Relaxed structures from a DFT study of an adlayer of CH2CHCH2 on Ni/Si-terminated NiSi(010) (axes b < a < c)

They can include metastable forms and reference structures, such as a clean host or a free molecule. Learned potentials proposed many of the starting structures, and made any amorphous part.

A slab (C3H5Ni40Si40), relaxed in rev-vdW-DF2 with the first 32 atoms held:
88
Lattice="11.2008 0 0 -5.6004 10.3126 0 0 0 25" pbc="T T F"
Ni 1.742 0.04 6
Ni 7.342 0.04 6
Si -0.473 0.931 6
Si 5.128 0.931 6
Ni 1.058 2.618 6
Ni 6.659 2.618 6
Si 3.273 3.509 6
Si 8.873 3.509 6
Ni 1.742 5.196 6
Ni 7.343 5.196 6
Si -0.473 6.087 6
Si 5.128 6.087 6
Ni 1.058 7.774 6
Ni 6.659 7.774 6
Si -2.328 8.666 6
Si 3.273 8.666 6
Si 2.328 1.647 7.682
Si 7.928 1.647 7.682
Ni -1.058 2.538 7.682
Ni 4.542 2.538 7.682
Si 0.473 4.225 7.682
Si 6.073 4.225 7.682
Ni -1.742 5.117 7.682
Ni 3.858 5.117 7.682
Si -3.273 6.803 7.682
Si 2.328 6.803 7.682
Ni -1.058 7.695 7.682
Ni 4.542 7.695 7.682
Si 0.473 9.382 7.682
Si 6.073 9.382 7.682
Ni -1.742 10.273 7.682
Ni 3.858 10.273 7.682
Ni 7.371 0.055 9.345
Si 5.181 0.971 9.289
Si -0.447 6.055 9.341
Ni 6.632 7.776 9.334
Si -2.396 8.655 9.298
Si 3.264 8.673 9.338
Ni 1.712 0.058 9.365
Si -0.491 0.94 9.373
Ni 1.033 2.634 9.352
Ni 6.683 2.645 9.355
Si 8.903 3.489 9.39
Si 3.272 3.562 9.35
Ni 1.744 5.21 9.391
Ni 7.344 5.192 9.384
Si 5.118 6.068 9.374
Ni 1.077 7.772 9.38
Ni -1.737 10.302 10.832
Ni -1.072 7.682 10.893
Si 0.39 9.419 10.943
Si 2.353 1.688 10.975
Ni 4.518 2.569 10.973
Si 6.056 4.229 11.046
Ni -1.737 5.09 11.032
Si -3.231 6.828 11.01
Ni 4.536 7.702 10.986
Si 7.937 1.613 11.054
Si 0.436 4.155 11.061
Si 2.358 6.806 11.099
Si 6.08 9.358 11.064
Ni 3.883 10.251 11.066
Ni -1.097 2.467 11.165
Ni 3.915 5.157 11.171
Ni 1.899 0.083 12.467
Ni 7.175 0.088 12.522
Ni 6.582 2.609 12.539
Ni 7.334 5.268 12.522
Ni 0.938 7.854 12.474
Ni 1.064 2.559 12.583
Ni 1.716 5.189 12.553
Si -0.4 6.057 12.616
Ni 6.873 7.873 12.629
Si -2.172 8.722 12.636
Si 3.085 8.703 12.631
Si 5.018 0.884 12.655
Si 3.173 3.439 12.67
Si 8.702 3.484 12.675
Si 5.272 6.284 12.731
Si -0.312 0.703 12.823
C 5.155 7.518 14.284
C 4.102 8.644 14.26
H 6.187 7.995 14.383
C 4.635 10.102 14.425
H 9.412 0.415 14.815
H 3.375 8.45 15.067
H 5.118 6.915 15.208
H 5.452 10.139 15.17

A slab (C3H5Ni40Si40), relaxed in rev-vdW-DF2 with the first 32 atoms held:
88
Lattice="11.2008 0 0 -5.6004 10.3126 0 0 0 25" pbc="T T F"
Ni 1.742 0.04 6
Ni 7.342 0.04 6
Si -0.473 0.931 6
Si 5.128 0.931 6
Ni 1.058 2.618 6
Ni 6.659 2.618 6
Si 3.273 3.509 6
Si 8.873 3.509 6
Ni 1.742 5.196 6
Ni 7.343 5.196 6
Si -0.473 6.087 6
Si 5.128 6.087 6
Ni 1.058 7.774 6
Ni 6.659 7.774 6
Si -2.328 8.666 6
Si 3.273 8.666 6
Si 2.328 1.647 7.682
Si 7.928 1.647 7.682
Ni -1.058 2.538 7.682
Ni 4.542 2.538 7.682
Si 0.473 4.225 7.682
Si 6.073 4.225 7.682
Ni -1.742 5.117 7.682
Ni 3.858 5.117 7.682
Si -3.273 6.803 7.682
Si 2.328 6.803 7.682
Ni -1.058 7.695 7.682
Ni 4.542 7.695 7.682
Si 0.473 9.382 7.682
Si 6.073 9.382 7.682
Ni -1.742 10.273 7.682
Ni 3.858 10.273 7.682
Ni 1.763 0.036 9.347
Si -0.454 0.95 9.339
Si 5.158 0.952 9.334
Si 3.255 3.519 9.34
Si 8.87 3.508 9.347
Ni 7.36 5.206 9.343
Si 5.165 6.095 9.319
Si 3.254 8.676 9.325
Ni 7.343 0.055 9.361
Ni 1.055 2.638 9.365
Ni 6.677 2.647 9.392
Ni 1.719 5.207 9.39
Si -0.483 6.096 9.357
Ni 1.037 7.782 9.357
Ni 6.678 7.786 9.354
Si -2.313 8.633 9.381
Si 2.378 1.649 11.005
Ni -1.085 2.544 11.037
Ni 4.55 2.568 11.001
Ni -1.738 5.089 11.019
Ni 3.871 5.14 10.952
Si 2.358 6.84 11.006
Ni 4.531 7.704 10.976
Si 0.45 9.34 11.035
Si 6.057 9.377 11.003
Ni -1.716 10.279 10.981
Ni 3.871 10.273 10.98
Si 7.968 1.657 11.066
Si 0.414 4.239 11.072
Si 6.075 4.287 11.057
Si -3.285 6.748 11.079
Ni -1.086 7.639 11.131
Ni 7.349 0.044 12.538
Ni 1.746 0.079 12.532
Ni 1.101 2.637 12.521
Ni 6.657 2.668 12.529
Ni 1.774 5.262 12.493
Si -0.368 0.899 12.589
Si 5.229 0.924 12.606
Si 3.207 3.526 12.61
Si 5.154 6.093 12.621
Ni 1.091 7.792 12.576
Ni 6.626 7.837 12.557
Si -2.414 8.701 12.624
Ni 7.292 5.3 12.747
Si 3.232 8.637 12.67
Si 8.775 3.55 12.763
Si -0.403 6.037 12.791
H -0.368 3.412 14.299
C -1.375 3.86 14.341
C -1.367 5.394 14.359
C -2.822 5.849 14.364
H -2.915 6.934 14.527
H 9.312 3.465 15.236
H 7.818 5.348 15.177
H -0.821 5.773 15.249

A slab (C3H5Ni40Si40), relaxed in rev-vdW-DF2 with the first 32 atoms held:
88
Lattice="11.2008 0 0 -5.6004 10.3126 0 0 0 25" pbc="T T F"
Ni 1.742 0.04 6
Ni 7.342 0.04 6
Si -0.473 0.931 6
Si 5.128 0.931 6
Ni 1.058 2.618 6
Ni 6.659 2.618 6
Si 3.273 3.509 6
Si 8.873 3.509 6
Ni 1.742 5.196 6
Ni 7.343 5.196 6
Si -0.473 6.087 6
Si 5.128 6.087 6
Ni 1.058 7.774 6
Ni 6.659 7.774 6
Si -2.328 8.666 6
Si 3.273 8.666 6
Si 2.328 1.647 7.682
Si 7.928 1.647 7.682
Ni -1.058 2.538 7.682
Ni 4.542 2.538 7.682
Si 0.473 4.225 7.682
Si 6.073 4.225 7.682
Ni -1.742 5.117 7.682
Ni 3.858 5.117 7.682
Si -3.273 6.803 7.682
Si 2.328 6.803 7.682
Ni -1.058 7.695 7.682
Ni 4.542 7.695 7.682
Si 0.473 9.382 7.682
Si 6.073 9.382 7.682
Ni -1.742 10.273 7.682
Ni 3.858 10.273 7.682
Si 5.155 0.957 9.338
Ni 1.04 2.632 9.346
Si 3.25 3.522 9.33
Si 5.126 6.093 9.345
Ni 1.046 7.777 9.339
Ni 6.65 7.779 9.342
Si -2.357 8.684 9.328
Si 3.253 8.678 9.34
Ni 1.729 0.065 9.388
Ni 7.358 0.063 9.36
Si -0.474 0.935 9.352
Ni 6.688 2.637 9.403
Si 8.896 3.507 9.37
Ni 1.729 5.2 9.366
Ni 7.356 5.189 9.362
Si -0.469 6.052 9.365
Ni -1.065 7.697 10.95
Ni 4.51 2.565 10.999
Si 6.017 4.261 11.014
Ni 3.845 5.131 11.023
Si -3.235 6.779 11.006
Si 2.31 6.8 11.03
Ni 4.507 7.695 11.002
Si 0.441 9.387 10.994
Si 6.041 9.354 11.023
Ni -1.72 10.305 10.973
Ni 3.88 10.267 11.048
Si 2.323 1.711 11.05
Si 7.989 1.656 11.093
Ni -1.063 2.501 11.067
Si 0.488 4.159 11.09
Ni -1.713 5.075 11.095
Ni 1.807 0.041 12.441
Ni 7.298 0.06 12.545
Ni 6.639 2.694 12.504
Ni 7.291 5.251 12.537
Ni 6.684 7.785 12.529
Si 5.204 0.944 12.6
Ni 1.734 5.253 12.595
Si -0.391 6.117 12.613
Ni 1.024 7.834 12.557
Si -2.37 8.626 12.613
Si 3.146 8.63 12.629
Si -0.327 0.831 12.723
Ni 1.041 2.634 12.736
Si 3.169 3.498 12.665
Si 5.165 6.098 12.675
Si 8.792 3.534 12.772
C -0.299 2.407 14.413
C -1.429 3.401 14.432
C 10.419 0.968 14.541
H -1.059 4.42 14.63
H 9.367 0.855 14.839
H -0.129 0.329 15.149
H 0.552 2.662 15.066
H 9.047 3.155 15.231

A slab (C3H5Ni40Si40), relaxed in rev-vdW-DF2 with the first 32 atoms held:
88
Lattice="11.2008 0 0 -5.6004 10.3126 0 0 0 25" pbc="T T F"
Ni 1.742 0.04 6
Ni 7.342 0.04 6
Si -0.473 0.931 6
Si 5.128 0.931 6
Ni 1.058 2.618 6
Ni 6.659 2.618 6
Si 3.273 3.509 6
Si 8.873 3.509 6
Ni 1.742 5.196 6
Ni 7.343 5.196 6
Si -0.473 6.087 6
Si 5.128 6.087 6
Ni 1.058 7.774 6
Ni 6.659 7.774 6
Si -2.328 8.666 6
Si 3.273 8.666 6
Si 2.328 1.647 7.682
Si 7.928 1.647 7.682
Ni -1.058 2.538 7.682
Ni 4.542 2.538 7.682
Si 0.473 4.225 7.682
Si 6.073 4.225 7.682
Ni -1.742 5.117 7.682
Ni 3.858 5.117 7.682
Si -3.273 6.803 7.682
Si 2.328 6.803 7.682
Ni -1.058 7.695 7.682
Ni 4.542 7.695 7.682
Si 0.473 9.382 7.682
Si 6.073 9.382 7.682
Ni -1.742 10.273 7.682
Ni 3.858 10.273 7.682
Si 5.164 0.901 9.325
Si 3.221 3.515 9.304
Si 5.14 6.116 9.334
Si 3.264 8.681 9.345
Ni 7.353 0.05 9.359
Ni 1.744 0.053 9.362
Si -0.476 0.947 9.362
Ni 1.037 2.633 9.358
Ni 6.685 2.62 9.374
Si 8.882 3.511 9.359
Ni 1.724 5.213 9.365
Ni 7.359 5.208 9.36
Si -0.486 6.098 9.364
Ni 1.048 7.781 9.381
Ni 6.666 7.798 9.35
Si -2.322 8.667 9.363
Ni 4.54 2.514 10.873
Si 2.349 1.677 11.041
Si 0.457 4.213 11.038
Si 5.993 4.243 10.96
Ni 3.839 5.121 10.957
Si -3.249 6.811 11.033
Ni 4.519 7.723 11.003
Si 0.449 9.379 11.036
Si 6.076 9.383 11.041
Ni -1.728 10.275 11.019
Ni 3.886 10.289 11.05
Si 7.954 1.651 11.085
Ni -1.078 2.551 11.09
Ni -1.721 5.101 11.069
Si 2.339 6.8 11.054
Ni -1.085 7.689 11.086
Ni 6.59 2.696 12.495
Ni 7.221 5.258 12.476
Ni 1.78 0.091 12.569
Ni 7.304 0.074 12.576
Si -0.306 0.953 12.618
Ni 1.816 5.121 12.592
Ni 1.049 7.79 12.558
Ni 6.64 7.794 12.557
Si 5.163 0.943 12.662
Ni 1.185 2.709 12.692
Si 3.428 3.438 12.655
Si 8.738 3.579 12.728
Si -0.4 6.045 12.72
Si 5.107 6.086 12.661
Si -2.422 8.643 12.705
Si 3.174 8.648 12.667
C 0.819 4.327 14.207
C -0.554 4.975 14.353
H 0.792 3.238 14.499
C -1.718 3.988 14.455
H 1.59 4.78 14.856
H -1.429 3.081 15.017
H 8.643 4.449 15.005
H -0.553 5.67 15.21

A slab (C6H10Ni40Si40), relaxed in rev-vdW-DF2 with the first 32 atoms held:
96
Lattice="11.2008 0 0 -5.6004 10.3126 0 0 0 25" pbc="T T F"
Ni 1.742 0.04 6
Ni 7.342 0.04 6
Si -0.473 0.931 6
Si 5.128 0.931 6
Ni 1.058 2.618 6
Ni 6.659 2.618 6
Si 3.273 3.509 6
Si 8.873 3.509 6
Ni 1.742 5.196 6
Ni 7.343 5.196 6
Si -0.473 6.087 6
Si 5.128 6.087 6
Ni 1.058 7.774 6
Ni 6.659 7.774 6
Si -2.328 8.666 6
Si 3.273 8.666 6
Si 2.328 1.647 7.682
Si 7.928 1.647 7.682
Ni -1.058 2.538 7.682
Ni 4.542 2.538 7.682
Si 0.473 4.225 7.682
Si 6.073 4.225 7.682
Ni -1.742 5.117 7.682
Ni 3.858 5.117 7.682
Si -3.273 6.803 7.682
Si 2.328 6.803 7.682
Ni -1.058 7.695 7.682
Ni 4.542 7.695 7.682
Si 0.473 9.382 7.682
Si 6.073 9.382 7.682
Ni -1.742 10.273 7.682
Ni 3.858 10.273 7.682
Si -0.479 0.964 9.347
Si 5.121 0.964 9.347
Ni 1.05 7.766 9.348
Ni 6.651 7.766 9.348
Si -2.37 8.679 9.314
Si 3.231 8.679 9.314
Ni 1.738 0.066 9.359
Ni 7.339 0.066 9.359
Ni 1.053 2.639 9.353
Ni 6.654 2.639 9.353
Si 3.315 3.53 9.393
Si 8.915 3.53 9.394
Ni 1.747 5.187 9.387
Ni 7.347 5.187 9.387
Si -0.464 6.037 9.36
Si 5.136 6.037 9.36
Ni -1.062 7.664 10.911
Ni 4.538 7.664 10.911
Si 2.361 1.685 10.992
Si 7.961 1.684 10.992
Si -3.21 6.798 11.013
Si 2.391 6.798 11.013
Si 0.379 9.401 10.959
Si 5.979 9.401 10.959
Ni -1.731 10.288 10.997
Ni 3.869 10.288 10.997
Ni -1.097 2.514 11.137
Ni 4.504 2.514 11.137
Si 0.438 4.193 11.053
Si 6.038 4.193 11.053
Ni -1.707 5.108 11.147
Ni 3.894 5.108 11.147
Ni 1.727 0.088 12.376
Ni 7.328 0.088 12.376
Ni 1.096 7.859 12.435
Ni 6.696 7.859 12.435
Ni 1.696 5.249 12.515
Ni 7.297 5.248 12.515
Si -2.409 8.695 12.549
Si 3.192 8.695 12.55
Ni 1.02 2.577 12.55
Ni 6.621 2.577 12.551
Si 3.109 3.486 12.705
Si 8.709 3.486 12.706
Si -0.396 6.23 12.718
Si 5.205 6.23 12.718
Si 5.192 0.736 12.797
Si 10.793 0.736 12.797
C -0.435 7.527 14.239
C 5.166 7.527 14.238
H 0.603 8.011 14.22
H 6.204 8.011 14.219
C -1.485 8.65 14.224
C 4.116 8.65 14.224
C -0.983 10.117 14.425
C 4.617 10.117 14.425
H 3.788 0.398 14.85
H 9.389 0.398 14.85
H -2.244 8.427 14.995
H 3.357 8.428 14.995
H -0.145 10.164 15.144
H 5.456 10.164 15.144
H -0.387 6.975 15.194
H 5.214 6.975 15.193

A slab (C6H10Ni40Si40), relaxed in rev-vdW-DF2 with the first 32 atoms held:
96
Lattice="11.2008 0 0 -5.6004 10.3126 0 0 0 25" pbc="T T F"
Ni 1.742 0.04 6
Ni 7.342 0.04 6
Si -0.473 0.931 6
Si 5.128 0.931 6
Ni 1.058 2.618 6
Ni 6.659 2.618 6
Si 3.273 3.509 6
Si 8.873 3.509 6
Ni 1.742 5.196 6
Ni 7.343 5.196 6
Si -0.473 6.087 6
Si 5.128 6.087 6
Ni 1.058 7.774 6
Ni 6.659 7.774 6
Si -2.328 8.666 6
Si 3.273 8.666 6
Si 2.328 1.647 7.682
Si 7.928 1.647 7.682
Ni -1.058 2.538 7.682
Ni 4.542 2.538 7.682
Si 0.473 4.225 7.682
Si 6.073 4.225 7.682
Ni -1.742 5.117 7.682
Ni 3.858 5.117 7.682
Si -3.273 6.803 7.682
Si 2.328 6.803 7.682
Ni -1.058 7.695 7.682
Ni 4.542 7.695 7.682
Si 0.473 9.382 7.682
Si 6.073 9.382 7.682
Ni -1.742 10.273 7.682
Ni 3.858 10.273 7.682
Si 5.138 0.923 9.341
Ni 1.02 2.636 9.335
Si 3.229 3.468 9.313
Si 8.857 3.517 9.319
Ni 7.383 5.221 9.328
Si 5.219 6.162 9.269
Ni 1.751 0.03 9.352
Ni 7.31 0.063 9.421
Si -0.491 0.934 9.358
Ni 6.65 2.619 9.361
Ni 1.723 5.181 9.391
Si -0.448 6.059 9.361
Ni 1.048 7.779 9.369
Ni 6.712 7.831 9.423
Si -2.288 8.62 9.38
Si 3.26 8.735 9.354
Ni 3.914 5.127 10.747
Si 2.381 1.625 10.913
Si 6.009 4.241 10.902
Ni 4.48 2.484 11.016
Ni -1.136 2.567 10.981
Ni -1.669 5.07 11.045
Si 2.405 6.794 10.957
Ni 4.543 7.778 10.972
Ni -1.719 10.206 10.981
Ni 9.495 0.029 11.082
Si 7.925 1.709 11.087
Si -3.171 6.762 11.064
Ni -1.048 7.58 11.131
Si 0.402 9.316 11.09
Si -5.165 9.512 11.085
Si 0.715 3.807 11.342
Ni 6.657 7.812 12.435
Ni 7.319 0.088 12.473
Ni 6.463 2.752 12.538
Ni 2.075 5.131 12.466
Ni 7.178 5.267 12.491
Ni 1.109 7.659 12.514
Ni 1.759 0.223 12.573
Si 8.665 3.569 12.639
Si 5.056 6.163 12.602
Si 3.14 8.674 12.569
Si 5.179 0.858 12.722
Si -0.025 1.625 12.719
Si -0.186 5.76 12.722
Si -2.431 8.707 12.726
Ni 2.201 2.594 12.91
Si 4.111 3.918 12.873
C 2.752 0.95 14.243
C 4.163 0.368 14.311
C -1.551 3.538 14.292
C -0.716 2.245 14.414
C -0.816 4.909 14.367
H -0.532 8.668 14.445
C -1.524 9.143 14.373
H 2.769 2.017 14.626
H 9.837 1.435 14.795
H -1.507 5.64 14.827
H 2.064 0.448 14.952
H 0.067 4.841 15.029
H 0.111 2.355 15.14
H 8.892 3.523 15.096
H 4.725 0.755 15.186
H -2.127 8.825 15.242

A slab (C6H10Ni40Si40), relaxed in rev-vdW-DF2 with the first 32 atoms held:
96
Lattice="11.2008 0 0 -5.6004 10.3126 0 0 0 25" pbc="T T F"
Ni 1.742 0.04 6
Ni 7.342 0.04 6
Si -0.473 0.931 6
Si 5.128 0.931 6
Ni 1.058 2.618 6
Ni 6.659 2.618 6
Si 3.273 3.509 6
Si 8.873 3.509 6
Ni 1.742 5.196 6
Ni 7.343 5.196 6
Si -0.473 6.087 6
Si 5.128 6.087 6
Ni 1.058 7.774 6
Ni 6.659 7.774 6
Si -2.328 8.666 6
Si 3.273 8.666 6
Si 2.328 1.647 7.682
Si 7.928 1.647 7.682
Ni -1.058 2.538 7.682
Ni 4.542 2.538 7.682
Si 0.473 4.225 7.682
Si 6.073 4.225 7.682
Ni -1.742 5.117 7.682
Ni 3.858 5.117 7.682
Si -3.273 6.803 7.682
Si 2.328 6.803 7.682
Ni -1.058 7.695 7.682
Ni 4.542 7.695 7.682
Si 0.473 9.382 7.682
Si 6.073 9.382 7.682
Ni -1.742 10.273 7.682
Ni 3.858 10.273 7.682
Si 5.148 0.966 9.34
Ni 1.035 2.611 9.329
Si 3.252 3.494 9.345
Si 8.855 3.498 9.338
Si -0.459 6.091 9.345
Si 5.151 6.117 9.321
Ni 6.652 7.798 9.339
Si -2.329 8.658 9.344
Ni 1.727 0.043 9.357
Ni 7.36 0.05 9.38
Si 10.693 0.886 9.392
Ni 6.674 2.624 9.406
Ni 1.741 5.208 9.352
Ni 7.344 5.197 9.374
Ni 1.059 7.793 9.364
Si 3.298 8.706 9.375
Ni 3.862 5.138 10.927
Ni -1.742 10.283 10.942
Si 2.353 1.668 10.977
Ni -1.055 2.492 10.982
Si 0.411 4.214 10.991
Si 5.975 4.238 11.013
Ni -1.733 5.088 11
Si -3.207 6.829 10.97
Si 2.374 6.853 11.008
Ni -1.1 7.659 11.04
Ni 4.535 7.714 11.048
Si 0.415 9.357 10.997
Si 6.06 9.386 11.038
Si 7.992 1.585 11.091
Ni 4.489 2.536 11.082
Ni 3.928 10.237 11.282
Ni 6.599 2.618 12.448
Ni 1.708 5.263 12.422
Ni 7.331 5.261 12.393
Ni 1.755 0.113 12.501
Ni 1.202 2.715 12.516
Ni 0.94 7.734 12.492
Ni 6.79 7.865 12.505
Si 5.192 0.831 12.645
Si 8.722 3.5 12.591
Si 5.27 6.149 12.588
Ni 1.704 10.273 12.552
Si 3.274 3.693 12.712
Si -2.287 8.75 12.706
Si -0.337 1.109 12.788
Si -0.449 5.885 12.776
Si 3.126 8.46 12.818
C -0.438 2.397 14.304
H 0.586 2.899 14.303
C -1.514 3.497 14.251
C 3.316 4.941 14.265
H 2.267 5.385 14.254
C 4.322 6.105 14.251
C -1.039 4.979 14.415
C 3.752 7.547 14.434
H -1.885 5.568 14.815
H 4.553 8.183 14.853
H 8.939 3.287 15.034
H 5.076 5.924 15.035
H 3.313 4.372 15.211
H -0.215 5.054 15.15
H 2.918 7.557 15.159
H -0.412 1.856 15.265

A slab (C6H10Ni40Si40), relaxed in rev-vdW-DF2 with the first 32 atoms held:
96
Lattice="11.2008 0 0 -5.6004 10.3126 0 0 0 25" pbc="T T F"
Ni 1.742 0.04 6
Ni 7.342 0.04 6
Si -0.473 0.931 6
Si 5.128 0.931 6
Ni 1.058 2.618 6
Ni 6.659 2.618 6
Si 3.273 3.509 6
Si 8.873 3.509 6
Ni 1.742 5.196 6
Ni 7.343 5.196 6
Si -0.473 6.087 6
Si 5.128 6.087 6
Ni 1.058 7.774 6
Ni 6.659 7.774 6
Si -2.328 8.666 6
Si 3.273 8.666 6
Si 2.328 1.647 7.682
Si 7.928 1.647 7.682
Ni -1.058 2.538 7.682
Ni 4.542 2.538 7.682
Si 0.473 4.225 7.682
Si 6.073 4.225 7.682
Ni -1.742 5.117 7.682
Ni 3.858 5.117 7.682
Si -3.273 6.803 7.682
Si 2.328 6.803 7.682
Ni -1.058 7.695 7.682
Ni 4.542 7.695 7.682
Si 0.473 9.382 7.682
Si 6.073 9.382 7.682
Ni -1.742 10.273 7.682
Ni 3.858 10.273 7.682
Ni 1.734 0.044 9.344
Si 5.163 0.995 9.324
Si 8.859 3.476 9.345
Si -0.438 6.088 9.32
Si 5.15 6.103 9.323
Ni 6.653 7.792 9.337
Si -2.345 8.654 9.329
Ni 7.369 0.058 9.367
Si -0.491 0.913 9.379
Ni 1.047 2.622 9.368
Ni 6.676 2.647 9.409
Si 3.271 3.491 9.358
Ni 1.742 5.199 9.358
Ni 7.336 5.192 9.4
Ni 1.065 7.792 9.363
Si 3.288 8.681 9.354
Ni -1.728 5.077 10.939
Ni 3.847 5.129 10.934
Ni -1.731 10.312 10.888
Si 2.357 1.664 10.999
Ni -1.066 2.505 11.032
Si 0.4 4.24 11.021
Si -3.2 6.817 10.976
Si 2.358 6.835 11.022
Ni -1.085 7.666 10.999
Ni 4.533 7.69 11.039
Si 6.081 9.346 11.041
Si 0.416 9.391 10.966
Si 7.996 1.605 11.09
Ni 4.493 2.565 11.135
Si 6.009 4.243 11.091
Ni 3.902 10.205 11.138
Ni 1.817 0.074 12.521
Ni 6.658 2.601 12.511
Ni 1.113 2.682 12.5
Ni 1.64 5.296 12.5
Ni 7.391 5.319 12.527
Ni 0.948 7.807 12.473
Ni 6.84 7.86 12.539
Ni 1.72 10.283 12.536
Si 5.193 0.837 12.643
Si -0.294 0.921 12.619
Si 5.283 6.146 12.573
Si 8.787 3.529 12.698
Si 3.183 3.684 12.71
Si -0.522 6.058 12.722
Si -2.186 8.789 12.665
Si 3.139 8.466 12.806
C 3.26 4.964 14.236
C 4.307 6.094 14.221
H -0.409 3.499 14.31
C -1.432 3.912 14.313
C -1.473 5.449 14.315
H 2.221 5.444 14.266
C -2.942 5.859 14.284
C 3.777 7.55 14.414
H -3.076 6.926 14.523
H 4.6 8.167 14.817
H 7.668 5.279 15.02
H 5.049 5.886 15.012
H 9.239 3.511 15.196
H 3.249 4.395 15.181
H -0.94 5.859 15.2
H 2.957 7.581 15.155

A slab (C9H15Ni40Si40), relaxed in rev-vdW-DF2 with the first 32 atoms held:
104
Lattice="11.2008 0 0 -5.6004 10.3126 0 0 0 25" pbc="T T F"
Ni 1.742 0.04 6
Ni 7.342 0.04 6
Si -0.473 0.931 6
Si 5.128 0.931 6
Ni 1.058 2.618 6
Ni 6.659 2.618 6
Si 3.273 3.509 6
Si 8.873 3.509 6
Ni 1.742 5.196 6
Ni 7.343 5.196 6
Si -0.473 6.087 6
Si 5.128 6.087 6
Ni 1.058 7.774 6
Ni 6.659 7.774 6
Si -2.328 8.666 6
Si 3.273 8.666 6
Si 2.328 1.647 7.682
Si 7.928 1.647 7.682
Ni -1.058 2.538 7.682
Ni 4.542 2.538 7.682
Si 0.473 4.225 7.682
Si 6.073 4.225 7.682
Ni -1.742 5.117 7.682
Ni 3.858 5.117 7.682
Si -3.273 6.803 7.682
Si 2.328 6.803 7.682
Ni -1.058 7.695 7.682
Ni 4.542 7.695 7.682
Si 0.473 9.382 7.682
Si 6.073 9.382 7.682
Ni -1.742 10.273 7.682
Ni 3.858 10.273 7.682
Ni 1.05 2.599 9.33
Si 8.836 3.491 9.316
Ni 1.754 5.196 9.342
Si -0.446 6.107 9.334
Si 5.172 6.13 9.304
Ni 1.741 0.041 9.352
Ni 7.335 0.053 9.402
Si 5.123 0.949 9.363
Si 10.703 0.882 9.379
Ni 6.651 2.611 9.397
Si 3.266 3.456 9.366
Ni 7.342 5.198 9.365
Ni 1.062 7.807 9.369
Ni 6.67 7.818 9.358
Si -2.312 8.658 9.352
Si 3.291 8.725 9.369
Ni -1.062 2.499 10.95
Ni 3.865 5.131 10.88
Si 2.356 1.604 11.006
Si 0.404 4.217 10.956
Si 5.958 4.204 10.995
Ni -1.735 5.079 10.954
Si -3.185 6.823 10.966
Si 2.417 6.859 10.972
Ni 4.557 7.736 11.013
Ni -1.728 10.232 11.005
Si 7.991 1.602 11.071
Ni -1.095 7.651 11.068
Si 0.395 9.376 11.054
Si 6.063 9.447 11.068
Ni 4.483 2.483 11.158
Ni 3.921 10.256 11.238
Ni 7.318 5.242 12.35
Ni 1.719 5.263 12.37
Ni 1.003 7.716 12.438
Ni 6.756 7.838 12.44
Ni 6.622 2.622 12.46
Ni 1.191 2.741 12.467
Si 5.254 6.141 12.541
Ni 1.736 10.309 12.53
Ni 1.755 0.147 12.642
Si 8.732 3.513 12.566
Si 3.287 3.724 12.679
Si -0.435 5.902 12.714
Si 5.188 0.855 12.777
Si -0.351 1.129 12.757
Si 3.154 8.481 12.786
Si -2.365 8.709 12.765
C -1.509 3.532 14.223
C 3.306 4.967 14.234
H 2.264 5.422 14.212
C 4.326 6.117 14.215
C 2.759 0.713 14.333
C -0.45 2.418 14.278
H 0.577 2.908 14.282
C 4.219 0.269 14.37
C -1.021 5.013 14.365
C 3.786 7.57 14.404
H -0.366 8.606 14.372
C -1.378 9.046 14.382
H 2.661 1.799 14.483
H -1.861 5.61 14.766
H 4.609 8.189 14.807
H 8.942 3.339 15.01
H 5.089 5.922 14.989
H 2.182 0.215 15.138
H -0.192 5.089 15.094
H 2.966 7.598 15.145
H -0.438 1.871 15.237
H 3.291 4.399 15.182
H 4.759 0.677 15.252
H -1.923 8.664 15.265
